Relaxed structures from a DFT study of these cases:
- off-center H on Mo's site in Mo (Im-3m)
- interstitial H in Mo (Im-3m)

They can include metastable forms and reference structures, such as a clean host or a free molecule. Learned potentials proposed many of the starting structures, and made any amorphous part.

A periodic cell (1 H and 216 Mo atoms), relaxed in r2SCAN:
217
Lattice="-9.4532 9.4532 9.4532 9.4532 -9.4532 9.4532 9.4532 9.4532 -9.4532" pbc="T T T"
Mo 11.029 7.867 -7.866
Mo 7.873 11.031 -7.873
Mo 6.3 6.3 -6.3
Mo 9.452 6.301 -6.301
Mo 6.3 9.453 -6.301
Mo 9.449 9.451 -6.298
Mo 4.729 4.729 -4.728
Mo 7.879 4.726 -4.726
Mo 11.029 4.726 -4.726
Mo 4.726 7.879 -4.726
Mo 7.876 7.877 -4.724
Mo 4.726 11.029 -4.726
Mo 6.304 3.152 -3.152
Mo 9.454 3.151 -3.151
Mo 12.603 3.151 -3.151
Mo 3.152 6.304 -3.151
Mo 6.302 6.302 -3.15
Mo 9.453 6.302 -3.15
Mo 3.151 9.454 -3.151
Mo 6.301 9.453 -3.15
Mo 3.151 12.604 -3.151
Mo 7.879 1.576 -1.576
Mo 11.029 1.576 -1.576
Mo 14.178 1.576 -1.576
Mo 1.576 4.734 -1.577
Mo 4.728 4.728 -1.577
Mo 7.878 4.726 -1.575
Mo 11.029 4.727 -1.575
Mo 1.576 7.88 -1.576
Mo 4.726 7.878 -1.575
Mo 7.877 7.877 -1.575
Mo 1.576 11.029 -1.576
Mo 4.726 11.028 -1.575
Mo 1.576 14.18 -1.575
Mo 6.313 -0.002 0
Mo 9.456 0 0
Mo 12.602 0 0
Mo 15.745 -0.002 0
H 1.576 0.788 0
Mo 3.162 3.162 0
Mo 6.306 3.15 0
Mo 9.454 3.151 0
Mo 12.603 3.151 0
Mo 15.751 3.15 0
Mo 0 6.302 0
Mo 3.151 6.302 0
Mo 6.303 6.303 0
Mo 9.453 6.302 0
Mo 0 9.453 0
Mo 3.151 9.453 0
Mo 6.302 9.453 0
Mo 0 12.602 0
Mo 3.151 12.602 0
Mo -0.001 15.748 0
Mo 3.152 15.748 0
Mo 7.88 -1.576 1.576
Mo 11.029 -1.575 1.575
Mo 14.177 -1.576 1.576
Mo 1.576 1.61 1.64
Mo 4.731 1.578 1.58
Mo 7.879 1.576 1.576
Mo 11.029 1.576 1.576
Mo 14.178 1.576 1.576
Mo -1.577 4.728 1.577
Mo 1.576 4.734 1.577
Mo 4.728 4.728 1.577
Mo 7.878 4.726 1.575
Mo 11.029 4.727 1.575
Mo -1.575 7.878 1.575
Mo 1.576 7.88 1.576
Mo 4.726 7.878 1.575
Mo 7.877 7.877 1.575
Mo -1.575 11.028 1.575
Mo 1.576 11.029 1.576
Mo 4.726 11.028 1.575
Mo -1.576 14.178 1.576
Mo 1.576 14.18 1.575
Mo 3.152 -3.153 3.153
Mo 6.304 -3.153 3.153
Mo 9.454 -3.15 3.15
Mo 12.604 -3.15 3.15
Mo 3.155 -0.002 3.155
Mo 6.305 -0.001 3.152
Mo 9.454 0.001 3.151
Mo 12.603 0.001 3.151
Mo -3.153 3.152 3.152
Mo -0.005 3.159 3.16
Mo 3.156 3.159 3.16
Mo 6.304 3.152 3.152
Mo 9.454 3.151 3.151
Mo 12.603 3.151 3.151
Mo -3.151 6.302 3.15
Mo -0.001 6.304 3.151
Mo 3.152 6.304 3.151
Mo 6.302 6.302 3.15
Mo 9.453 6.302 3.15
Mo -3.15 9.453 3.15
Mo 0 9.454 3.151
Mo 3.151 9.454 3.151
Mo 6.301 9.453 3.15
Mo -3.151 12.603 3.15
Mo 0 12.604 3.151
Mo 3.151 12.604 3.151
Mo 4.726 -4.727 4.727
Mo 7.876 -4.724 4.725
Mo 11.029 -4.724 4.723
Mo 1.576 -1.575 4.73
Mo 4.728 -1.576 4.729
Mo 7.878 -1.574 4.727
Mo 11.029 -1.575 4.726
Mo -1.577 1.576 4.729
Mo 1.576 1.577 4.737
Mo 4.728 1.576 4.729
Mo 7.878 1.576 4.727
Mo 11.029 1.576 4.727
Mo -4.728 4.726 4.726
Mo -1.577 4.729 4.728
Mo 1.576 4.729 4.73
Mo 4.729 4.729 4.728
Mo 7.879 4.726 4.726
Mo 11.029 4.726 4.726
Mo -4.725 7.877 4.724
Mo -1.575 7.879 4.726
Mo 1.576 7.879 4.727
Mo 4.726 7.879 4.726
Mo 7.876 7.877 4.724
Mo -4.726 11.029 4.724
Mo -1.575 11.029 4.726
Mo 1.576 11.029 4.726
Mo 4.726 11.029 4.726
Mo 6.3 -6.301 6.301
Mo 9.448 -6.294 6.293
Mo 12.61 -6.294 6.293
Mo 3.151 -3.151 6.303
Mo 6.302 -3.151 6.303
Mo 9.453 -3.149 6.302
Mo 0 0 6.303
Mo 3.151 0 6.303
Mo 6.303 0 6.303
Mo 9.453 0.001 6.302
Mo -3.151 3.15 6.303
Mo 6.303 3.15 6.303
Mo -0.001 3.152 6.305
Mo 3.152 3.152 6.305
Mo 9.453 3.151 6.302
Mo -6.301 6.301 6.301
Mo -3.149 6.3 6.3
Mo 0.001 6.303 6.303
Mo 3.15 6.303 6.303
Mo 6.3 6.3 6.3
Mo 9.452 6.301 6.301
Mo -6.298 9.451 6.298
Mo -3.149 9.453 6.301
Mo 0.001 9.454 6.302
Mo 3.15 9.454 6.302
Mo 6.3 9.453 6.301
Mo 9.449 9.451 6.298
Mo 4.726 -4.727 7.878
Mo 7.876 -4.725 7.876
Mo 1.576 -1.575 7.879
Mo 4.727 -1.576 7.878
Mo 7.878 -1.575 7.878
Mo -1.576 1.575 7.878
Mo 1.576 1.575 7.88
Mo 4.727 1.575 7.878
Mo 7.878 1.575 7.878
Mo -4.726 4.725 7.877
Mo -1.575 4.726 7.878
Mo 1.576 4.727 7.878
Mo 4.726 4.726 7.878
Mo 7.877 4.725 7.877
Mo -4.717 7.869 7.872
Mo -1.573 7.877 7.877
Mo 1.576 7.878 7.878
Mo 4.724 7.877 7.877
Mo 7.868 7.869 7.872
Mo 11.029 7.867 7.866
Mo -4.722 11.031 7.873
Mo 7.873 11.031 7.873
Mo 9.442 -6.291 9.453
Mo 3.151 -3.151 9.453
Mo 6.301 -3.151 9.453
Mo 0 0 9.453
Mo 3.151 0 9.453
Mo 6.302 0 9.453
Mo -3.151 3.15 9.453
Mo 0 3.151 9.453
Mo 3.151 3.151 9.453
Mo 6.302 3.15 9.453
Mo -3.148 6.299 9.453
Mo 0.001 6.302 9.453
Mo 3.15 6.302 9.453
Mo 6.299 6.299 9.453
Mo -6.238 9.418 9.453
Mo 9.389 9.418 9.453
Mo 4.726 -4.727 11.028
Mo 1.576 -1.575 11.027
Mo 4.727 -1.576 11.028
Mo -1.576 1.575 11.028
Mo 1.576 1.575 11.026
Mo 4.727 1.575 11.028
Mo -4.726 4.725 11.029
Mo -1.575 4.726 11.028
Mo 1.576 4.727 11.028
Mo 4.726 4.726 11.028
Mo -4.717 7.869 11.034
Mo 7.868 7.869 11.034
Mo 3.151 -3.151 12.604
Mo 0 0 12.603
Mo 3.151 0 12.603
Mo -3.151 3.15 12.603
Mo -0.001 3.152 12.601
Mo 3.152 3.152 12.601
Mo 1.576 -1.575 14.176
Mo -1.577 1.576 14.177
Mo 1.576 1.577 14.169
Mo 1.576 1.61 17.266

A periodic cell (1 H and 215 Mo atoms), relaxed in r2SCAN:
216
Lattice="-9.4532 9.4532 9.4532 9.4532 -9.4532 9.4532 9.4532 9.4532 -9.4532" pbc="T T T"
Mo 7.885 7.883 -7.885
Mo 7.882 11.019 -7.882
Mo 6.312 6.311 -6.312
Mo 9.453 6.305 -6.307
Mo 6.308 9.45 -6.308
Mo 9.453 9.447 -6.336
Mo 4.727 4.726 -4.727
Mo 7.88 4.731 -4.732
Mo 11.026 4.731 -4.732
Mo 4.731 7.88 -4.731
Mo 7.879 7.878 -4.726
Mo 4.732 11.026 -4.732
Mo 6.295 3.15 -3.15
Mo 12.611 3.15 -3.15
Mo 9.453 3.151 -3.151
Mo 3.151 6.297 -3.151
Mo 6.302 6.301 -3.157
Mo 9.453 6.301 -3.152
Mo 3.151 9.454 -3.151
Mo 6.303 9.452 -3.153
Mo 3.151 12.61 -3.151
Mo 3.14 3.139 -3.14
Mo 4.726 1.573 -1.573
Mo 7.876 1.575 -1.575
Mo 11.03 1.575 -1.575
Mo 14.18 1.573 -1.573
Mo 1.575 4.732 -1.575
Mo 4.722 4.722 -1.574
Mo 7.876 4.726 -1.577
Mo 11.03 4.726 -1.577
Mo 1.576 7.879 -1.576
Mo 4.727 7.877 -1.577
Mo 7.878 7.878 -1.577
Mo 1.576 11.03 -1.576
Mo 4.727 11.031 -1.577
Mo 1.573 14.178 -1.573
Mo 6.292 -0.001 0
Mo 9.453 0 0
Mo 12.615 -0.001 0
H 0 1.259 0
Mo 0 3.14 0
Mo 3.151 3.15 0
Mo 6.301 3.15 0
Mo 9.453 3.151 0
Mo 12.605 3.15 0
Mo 0 6.298 0
Mo 3.151 6.302 0
Mo 6.302 6.302 0
Mo 9.453 6.301 0
Mo 0 9.455 0
Mo 3.152 9.454 0
Mo 6.302 9.453 0
Mo 0 12.614 0
Mo 3.151 12.605 0
Mo 0 15.792 0
Mo 1.568 -1.57 1.568
Mo 4.727 -1.575 1.574
Mo 7.876 -1.576 1.575
Mo 11.03 -1.576 1.575
Mo 14.179 -1.575 1.574
Mo 1.571 1.566 1.571
Mo 4.726 1.573 1.573
Mo 7.876 1.575 1.575
Mo 11.03 1.575 1.575
Mo 14.18 1.573 1.573
Mo -1.575 4.732 1.575
Mo 1.575 4.732 1.575
Mo 4.722 4.722 1.574
Mo 7.876 4.726 1.577
Mo 11.03 4.726 1.577
Mo -1.576 7.879 1.576
Mo 1.576 7.879 1.576
Mo 4.727 7.877 1.577
Mo 7.878 7.878 1.577
Mo -1.576 11.03 1.576
Mo 1.576 11.03 1.576
Mo 4.727 11.031 1.577
Mo -1.573 14.178 1.573
Mo 1.573 14.178 1.573
Mo 3.141 -3.142 3.141
Mo 3.146 -0.003 3.146
Mo -3.14 3.139 3.14
Mo 3.14 3.139 3.14
Mo 6.296 -3.152 3.151
Mo 9.453 -3.151 3.151
Mo 12.61 -3.152 3.151
Mo 6.3 -0.001 3.15
Mo 9.453 0 3.151
Mo 12.606 -0.001 3.15
Mo 6.295 3.15 3.15
Mo 12.611 3.15 3.15
Mo 0 3.15 3.151
Mo 9.453 3.151 3.151
Mo -3.151 6.297 3.151
Mo 0 6.302 3.151
Mo 3.151 6.297 3.151
Mo 6.302 6.301 3.157
Mo 9.453 6.301 3.152
Mo -3.151 9.454 3.151
Mo 0 9.454 3.152
Mo 3.151 9.454 3.151
Mo 6.303 9.452 3.153
Mo -3.151 12.61 3.151
Mo 0 12.605 3.151
Mo 3.151 12.61 3.151
Mo 4.726 -4.727 4.726
Mo 7.879 -4.731 4.731
Mo 11.028 -4.731 4.731
Mo 1.574 -1.575 4.727
Mo 4.722 -1.574 4.722
Mo 7.876 -1.576 4.726
Mo 11.03 -1.576 4.726
Mo -1.573 1.573 4.726
Mo 1.573 1.573 4.726
Mo 4.721 1.573 4.721
Mo 7.876 1.577 4.726
Mo 11.031 1.577 4.726
Mo -4.727 4.726 4.727
Mo -1.574 4.722 4.722
Mo 1.574 4.722 4.722
Mo 4.727 4.726 4.727
Mo 7.88 4.731 4.732
Mo 11.026 4.731 4.732
Mo -4.731 7.88 4.731
Mo -1.577 7.877 4.727
Mo 1.577 7.877 4.727
Mo 4.731 7.88 4.731
Mo 7.879 7.878 4.726
Mo -4.732 11.026 4.732
Mo -1.577 11.031 4.727
Mo 1.577 11.031 4.727
Mo 4.732 11.026 4.732
Mo 6.313 -6.314 6.313
Mo 9.453 -6.303 6.302
Mo 3.151 -3.152 6.296
Mo 6.302 -3.156 6.302
Mo 9.453 -3.151 6.302
Mo 0 -0.001 6.292
Mo 3.15 -0.001 6.3
Mo 6.302 0 6.302
Mo 9.453 0.001 6.301
Mo -3.15 3.15 6.295
Mo 3.15 3.15 6.295
Mo 0 3.15 6.301
Mo 6.302 3.157 6.302
Mo 9.453 3.152 6.302
Mo -6.312 6.311 6.312
Mo -3.157 6.301 6.302
Mo 0 6.302 6.302
Mo 3.157 6.301 6.302
Mo 6.312 6.311 6.312
Mo 9.453 6.305 6.307
Mo -6.308 9.45 6.308
Mo 6.308 9.45 6.308
Mo 9.453 9.447 6.336
Mo -3.153 9.452 6.303
Mo 0 9.453 6.302
Mo 3.153 9.452 6.303
Mo 4.731 -4.731 7.879
Mo 7.878 -4.721 7.878
Mo 1.575 -1.576 7.876
Mo 4.726 -1.576 7.876
Mo 7.877 -1.574 7.877
Mo -1.575 1.575 7.876
Mo 1.575 1.575 7.876
Mo 4.726 1.577 7.876
Mo 7.877 1.577 7.877
Mo -4.732 4.731 7.88
Mo -1.577 4.726 7.876
Mo 1.577 4.726 7.876
Mo 4.732 4.731 7.88
Mo 7.88 4.725 7.88
Mo -7.885 7.883 7.885
Mo -4.726 7.878 7.879
Mo -1.577 7.878 7.878
Mo 1.577 7.878 7.878
Mo 4.726 7.878 7.879
Mo 7.885 7.883 7.885
Mo -7.882 11.019 7.882
Mo 7.882 11.019 7.882
Mo 6.302 -6.303 9.453
Mo 3.151 -3.151 9.453
Mo 6.302 -3.151 9.453
Mo 0 0 9.453
Mo 3.151 0 9.453
Mo 6.301 0.001 9.453
Mo -3.151 3.151 9.453
Mo 0 3.151 9.453
Mo 3.151 3.151 9.453
Mo 6.302 3.152 9.453
Mo -6.307 6.305 9.453
Mo -3.152 6.301 9.453
Mo 0 6.301 9.453
Mo 3.152 6.301 9.453
Mo 6.307 6.305 9.453
Mo -6.336 9.447 9.453
Mo 6.336 9.447 9.453
Mo 4.731 -4.731 11.028
Mo 1.575 -1.576 11.03
Mo 4.726 -1.576 11.03
Mo -1.575 1.575 11.03
Mo 1.575 1.575 11.03
Mo 4.726 1.577 11.031
Mo -4.732 4.731 11.026
Mo -1.577 4.726 11.03
Mo 1.577 4.726 11.03
Mo 4.732 4.731 11.026
Mo 3.151 -3.152 12.61
Mo 0 -0.001 12.615
Mo 3.15 -0.001 12.606
Mo -3.15 3.15 12.611
Mo 3.15 3.15 12.611
Mo 0 3.15 12.605
Mo 1.574 -1.575 14.179
Mo -1.573 1.573 14.18
Mo 1.573 1.573 14.18
